Relaxed structures: R-3c Al2O3(0001) on R-3 CaSnO3(0001)

4 cells of Al2O3(0001) on 3 of CaSnO3(0001), with [2-1-10] along [10-10]; the film is strained by +0.4% and +0.4% in the plane and −0.1% along its normal. The learned potential PET-MAD placed the film on the substrate, for up to three pairs of terminations. DFT then relaxed up to 6 Å on each side of the interface, with the rest of the substrate held and the rest of the film rigid, and the same atoms of each slab alone.

The interface (64 Al, 24 Ca, 168 O and 24 Sn atoms), relaxed in r2SCAN+rVV10:
280
Lattice="0 9.5325 0 -8.2554 -4.7662 0 0 0 50.4" pbc="T T F"
Ca -5.503 -0.001 7.09
Ca -8.255 4.766 7.09
Ca -2.751 4.766 7.09
O -7.185 -2.998 7.759
O -4.505 -1.811 7.76
O -7.572 0.041 7.757
O -2.069 0.041 7.757
O -4.433 1.768 7.759
O -7.257 2.955 7.76
O -1.753 2.955 7.76
O -4.821 4.807 7.757
O -1.681 6.534 7.759
Sn -8.254 -1.59 8.781
Sn -5.502 3.176 8.781
Sn -2.751 7.942 8.781
Sn -2.751 1.588 8.996
Sn -5.503 6.354 8.996
Sn 0.001 6.354 8.996
O -6.6 -1.765 10.067
O -3.425 -0.07 10.068
O -6.48 1.83 10.066
O -0.977 1.83 10.066
O -3.848 3.001 10.067
O -6.177 4.697 10.068
O -0.673 4.697 10.068
O -3.729 6.596 10.066
O -1.096 7.768 10.067
Ca -5.502 -0.001 11.016
Ca -8.254 4.765 11.016
Ca -2.751 4.765 11.016
Ca -2.752 -1.589 11.894
Ca -5.504 3.178 11.894
Ca 0 3.178 11.894
O -7.294 -3.442 12.831
O -4.838 -1.495 12.831
O -7.131 0.171 12.831
O -1.628 0.171 12.831
O -4.542 1.324 12.831
O -7.589 3.271 12.831
O -2.086 3.271 12.831
O -4.38 4.937 12.831
O -1.79 6.091 12.831
Sn -5.504 -3.178 13.805
Sn -2.752 1.589 13.805
Sn 0 6.355 13.805
Sn -5.504 0 14.185
Sn 0 0 14.185
Sn -2.752 4.766 14.185
O -6.17 -1.683 15.159
O -3.713 0.264 15.159
O -6.628 1.418 15.159
O -1.124 1.418 15.159
O -3.418 3.084 15.159
O -6.465 5.031 15.159
O -0.962 5.031 15.159
O -3.876 6.184 15.159
O -0.666 7.85 15.159
Ca -2.752 -1.589 16.096
Ca -5.504 3.178 16.096
Ca 0 3.178 16.096
Ca -5.504 -3.178 16.979
Ca -2.752 1.589 16.979
Ca 0 6.355 16.979
O -7.589 -3.084 17.916
O -4.38 -1.418 17.916
O -7.294 -0.264 17.916
O -1.79 -0.264 17.916
O -4.838 1.683 17.916
O -7.131 3.348 17.916
O -1.628 3.348 17.916
O -4.542 4.502 17.916
O -2.086 6.449 17.916
Sn -5.504 0 18.889
Sn 0 0 18.889
Sn -2.752 4.766 18.889
Sn -2.752 -1.589 19.27
Sn -5.504 3.178 19.27
Sn 0 3.178 19.27
O -6.465 -1.324 20.243
O -3.876 -0.171 20.243
O -6.17 1.495 20.243
O -0.666 1.495 20.243
O -3.713 3.442 20.243
O -6.628 4.596 20.243
O -1.124 4.596 20.243
O -3.418 6.261 20.243
O -0.962 8.208 20.243
Ca -2.751 1.594 21.162
Ca -5.5 6.352 21.162
Ca -0.005 6.353 21.162
Ca 0 0.001 22.016
Ca -5.504 0.001 22.076
Ca -2.752 4.767 22.131
O -4.524 -1.879 22.903
O -7.622 0.092 22.903
O -4.366 1.79 22.903
O -1.724 2.866 23.024
O -4.913 4.828 23.024
O -1.62 6.608 23.024
O -7.223 -3.104 23.105
O -1.955 0.065 23.104
O -7.334 3.042 23.104
Sn -2.8 -1.586 24.046
Sn -8.23 -1.547 24.046
Sn -5.482 3.136 24.046
Sn -5.494 -3.149 24.293
Sn -8.238 1.568 24.293
Sn -2.781 1.586 24.293
O -6.557 -1.705 25.185
O -3.499 -0.058 25.186
O -6.456 1.767 25.186
O -3.816 3.039 25.196
O -0.724 4.711 25.197
O -3.718 6.553 25.197
O -1.126 1.984 25.59
O -5.977 4.752 25.59
O -1.154 7.569 25.59
Ca -0.001 0.002 26.018
Ca -2.753 4.768 26.1
Ca -5.504 0.002 26.187
Al -1.301 2.344 27.386
Al -5.578 4.724 27.387
Al -1.379 7.238 27.386
O -6.975 -3.93 27.977
O -2.786 -1.534 28.05
O -1.364 0.695 27.977
O -8.175 3.242 27.977
O -2.708 3.256 27.955
O -4.085 5.486 27.955
O -1.465 5.564 27.955
O -8.195 -1.584 28.05
O -5.543 -1.6 28.069
O -6.873 0.837 28.069
O -4.097 0.771 28.069
O -5.533 3.126 28.05
Al -4.074 2.415 28.807
Al -0.054 4.802 28.807
Al -4.13 7.09 28.807
Al -5.505 0.003 28.857
Al -0.001 0.003 28.988
Al -6.894 -2.414 29.092
Al -2.717 0.008 29.092
Al -6.903 2.414 29.092
Al -2.753 4.769 29.201
O -4.206 -0.827 30.131
O -6.872 -0.707 30.132
O -5.436 1.542 30.131
O -2.841 1.656 30.146
O -0.012 6.249 30.146
O -5.405 6.403 30.146
O -8.227 -3.287 30.182
O -1.294 -0.711 30.182
O -4.109 3.831 30.163
O -6.992 4.006 30.182
O -1.262 4.064 30.163
O -2.887 6.413 30.164
Al -1.364 2.384 30.995
Al -5.512 4.759 30.995
Al -1.381 7.163 30.995
Al -5.504 0.003 31.22
Al 0 0.003 31.532
Al -4.097 2.398 31.469
Al -0.027 4.79 31.469
Al -4.133 7.119 31.469
O -5.505 -1.456 32.344
O -6.767 0.733 32.345
O -4.24 0.731 32.343
O -1.377 0.927 32.344
O -2.639 3.116 32.345
O -0.113 3.114 32.343
O -5.505 3.31 32.344
O -6.767 5.499 32.345
O -4.24 5.497 32.343
O -1.377 5.693 32.344
O -2.639 7.882 32.345
O -0.113 7.881 32.343
Al -6.88 -2.38 33.18
Al -2.752 0.003 33.18
Al -6.88 2.386 33.18
Al -2.752 4.769 33.18
Al -5.504 0.003 33.666
Al -1.376 2.386 33.666
Al -5.504 4.769 33.666
Al -1.376 7.152 33.666
O -8.143 -3.109 34.501
O -5.616 -3.11 34.501
O -6.879 -0.922 34.5
O -4.016 -0.726 34.501
O -1.488 -0.727 34.501
O -2.752 1.461 34.5
O -8.143 1.657 34.501
O -5.616 1.656 34.501
O -6.879 3.844 34.5
O -4.016 4.04 34.501
O -1.488 4.039 34.501
O -2.752 6.228 34.5
Al -4.127 -2.38 35.336
Al 0.001 0.003 35.336
Al -4.127 2.386 35.336
Al 0.001 4.769 35.336
Al -6.879 -2.38 35.823
Al -2.752 0.003 35.823
Al -6.879 2.386 35.823
Al -2.752 4.769 35.823
O -6.992 -4.035 36.657
O -5.391 -1.65 36.658
O -2.865 -1.652 36.657
O -6.992 0.731 36.657
O -1.264 0.733 36.658
O -4.129 0.927 36.657
O -5.391 3.116 36.658
O -2.865 3.114 36.657
O -0.001 3.31 36.657
O -1.264 5.499 36.658
O -4.129 5.693 36.657
O -0.001 8.076 36.657
Al -5.504 0.003 37.493
Al -1.376 2.386 37.493
Al -5.504 4.769 37.493
Al -1.376 7.152 37.493
Al -4.128 -2.38 37.979
Al 0 0.003 37.979
Al -4.128 2.386 37.979
Al 0 4.769 37.979
O -6.767 -0.726 38.815
O -4.24 -0.727 38.815
O -5.503 1.461 38.814
O -2.64 1.657 38.815
O -0.113 1.656 38.815
O -1.376 3.844 38.814
O -6.767 4.04 38.815
O -4.24 4.039 38.815
O -5.503 6.228 38.814
O -2.64 6.424 38.815
O -0.113 6.422 38.815
O -1.376 8.611 38.814
Al -6.879 -2.38 39.656
Al -2.751 0.003 39.656
Al -6.879 2.386 39.656
Al -2.751 4.769 39.656
Al -5.504 0.003 40.115
Al -1.376 2.386 40.115
Al -5.504 4.769 40.115
Al -1.376 7.152 40.115
O -6.877 -3.863 40.989
O -8.165 -1.641 40.989
O -5.597 -1.637 40.988
O -2.75 -1.48 40.989
O -4.038 0.742 40.989
O -1.47 0.746 40.988
O -6.877 0.904 40.989
O -8.165 3.125 40.989
O -5.597 3.129 40.988
O -2.75 3.287 40.989
O -4.038 5.508 40.989
O -1.47 5.512 40.988
Al -4.129 -2.38 41.988
Al -0.001 0.003 41.988
Al -4.129 2.386 41.988
Al -0.001 4.769 41.988
Al -6.88 -2.38 42.254
Al -2.753 0.003 42.254
Al -6.88 2.386 42.254
Al -2.753 4.769 42.254
O -8.197 -3.256 43.13
O -5.463 -3.081 43.13
O -4.069 -0.873 43.13
O -6.981 -0.802 43.129
O -1.336 -0.698 43.13
O -8.197 1.51 43.13
O -2.853 1.581 43.129
O -5.463 1.685 43.13
O -4.069 3.893 43.13
O -6.981 3.964 43.129
O -1.336 4.068 43.13
O -2.853 6.347 43.129
Al -5.505 0.004 43.314
Al -1.377 2.387 43.314
Al -5.505 4.77 43.314
Al -1.377 7.153 43.314

The strained slab of R-3c Al2O3(0001) alone (64 Al and 96 O atoms), relaxed in r2SCAN+rVV10:
160
Lattice="0 9.5325 0 -8.2554 -4.7662 0 0 0 28.8" pbc="T T F"
Al -5.505 0.004 6.702
Al -1.377 2.387 6.702
Al -5.505 4.77 6.702
Al -1.377 7.153 6.702
O -6.942 -3.886 6.845
O -5.545 -1.679 6.846
O -8.155 -1.572 6.845
O -2.815 -1.503 6.845
O -1.417 0.704 6.846
O -4.028 0.812 6.845
O -6.942 0.88 6.846
O -5.544 3.087 6.846
O -8.155 3.194 6.845
O -2.815 3.263 6.845
O -1.417 5.47 6.846
O -4.027 5.578 6.845
Al -4.129 -2.379 7.718
Al -0.001 0.004 7.718
Al -4.129 2.387 7.718
Al -0.001 4.77 7.718
Al -6.881 -2.379 7.984
Al -2.753 0.004 7.984
Al -6.881 2.387 7.984
Al -2.753 4.771 7.984
O -5.411 -3.122 8.989
O -4.132 -0.898 8.989
O -6.972 -0.734 8.989
O -1.284 -0.739 8.988
O -0.004 1.486 8.989
O -5.411 1.643 8.988
O -2.844 1.649 8.989
O -4.132 3.869 8.989
O -6.972 4.032 8.989
O -1.283 4.027 8.988
O -0.004 6.252 8.989
O -2.844 6.415 8.989
Al -5.505 0.004 9.866
Al -1.377 2.387 9.866
Al -5.505 4.77 9.866
Al -1.377 7.153 9.866
Al -4.129 -2.379 10.319
Al -0.001 0.004 10.319
Al -4.129 2.387 10.319
Al -0.001 4.77 10.319
O -5.505 -1.455 11.165
O -6.768 0.734 11.166
O -4.241 0.732 11.165
O -1.378 0.928 11.165
O -2.64 3.117 11.166
O -0.113 3.115 11.165
O -5.505 3.311 11.165
O -6.768 5.5 11.166
O -4.241 5.499 11.165
O -1.378 5.694 11.165
O -2.64 7.883 11.166
O -0.113 7.882 11.165
Al -6.88 -2.379 12.001
Al -2.753 0.004 12.001
Al -6.88 2.387 12.001
Al -2.753 4.771 12.001
Al -5.505 0.004 12.487
Al -1.377 2.387 12.487
Al -5.505 4.771 12.487
Al -1.377 7.154 12.487
O -8.144 -3.108 13.323
O -5.617 -3.109 13.323
O -6.88 -0.921 13.322
O -4.016 -0.725 13.323
O -1.489 -0.726 13.323
O -2.752 1.463 13.322
O -8.144 1.659 13.323
O -5.617 1.657 13.323
O -6.88 3.846 13.322
O -4.016 4.042 13.323
O -1.489 4.04 13.323
O -2.752 6.229 13.322
Al -4.128 -2.379 14.157
Al 0 0.004 14.157
Al -4.128 2.387 14.157
Al 0 4.77 14.157
Al -6.88 -2.379 14.644
Al -2.752 0.004 14.644
Al -6.88 2.387 14.644
Al -2.752 4.77 14.644
O -6.993 -4.034 15.478
O -2.865 -1.651 15.478
O -5.392 -1.649 15.48
O -6.993 0.732 15.478
O -1.264 0.734 15.48
O -4.13 0.928 15.479
O -5.392 3.117 15.48
O -2.865 3.115 15.478
O -0.002 3.311 15.479
O -1.264 5.5 15.48
O -4.13 5.694 15.479
O -0.002 8.078 15.479
Al -5.505 0.004 16.315
Al -1.377 2.387 16.315
Al -5.505 4.771 16.315
Al -1.377 7.154 16.315
Al -4.129 -2.379 16.801
Al -0.001 0.004 16.801
Al -4.129 2.387 16.801
Al -0.001 4.771 16.801
O -6.768 -0.725 17.636
O -4.241 -0.726 17.636
O -5.504 1.462 17.635
O -2.64 1.659 17.636
O -0.113 1.657 17.636
O -1.376 3.846 17.635
O -6.768 4.042 17.636
O -4.241 4.04 17.636
O -5.504 6.229 17.635
O -2.64 6.425 17.636
O -0.113 6.424 17.636
O -1.376 8.612 17.635
Al -6.88 -2.379 18.477
Al -2.752 0.004 18.477
Al -6.88 2.387 18.477
Al -2.752 4.77 18.477
Al -5.504 0.004 18.937
Al -1.377 2.387 18.937
Al -5.504 4.77 18.937
Al -1.377 7.153 18.937
O -6.878 -3.861 19.81
O -8.166 -1.64 19.81
O -5.598 -1.636 19.809
O -2.75 -1.478 19.81
O -4.038 0.743 19.81
O -1.47 0.747 19.809
O -6.878 0.905 19.81
O -8.166 3.127 19.81
O -5.598 3.13 19.809
O -2.75 3.288 19.81
O -4.038 5.51 19.81
O -1.47 5.513 19.809
Al -4.129 -2.379 20.809
Al -0.002 0.004 20.809
Al -4.129 2.388 20.809
Al -0.002 4.771 20.809
Al -6.881 -2.379 21.075
Al -2.754 0.004 21.075
Al -6.881 2.387 21.075
Al -2.754 4.771 21.075
O -8.197 -3.255 21.951
O -5.464 -3.08 21.951
O -4.07 -0.872 21.951
O -6.981 -0.801 21.95
O -1.336 -0.697 21.951
O -8.197 1.512 21.951
O -2.854 1.582 21.95
O -5.464 1.686 21.951
O -4.07 3.895 21.951
O -6.981 3.965 21.95
O -1.336 4.069 21.951
O -2.854 6.348 21.95
Al -5.505 0.005 22.136
Al -1.378 2.388 22.136
Al -5.505 4.771 22.136
Al -1.378 7.154 22.136
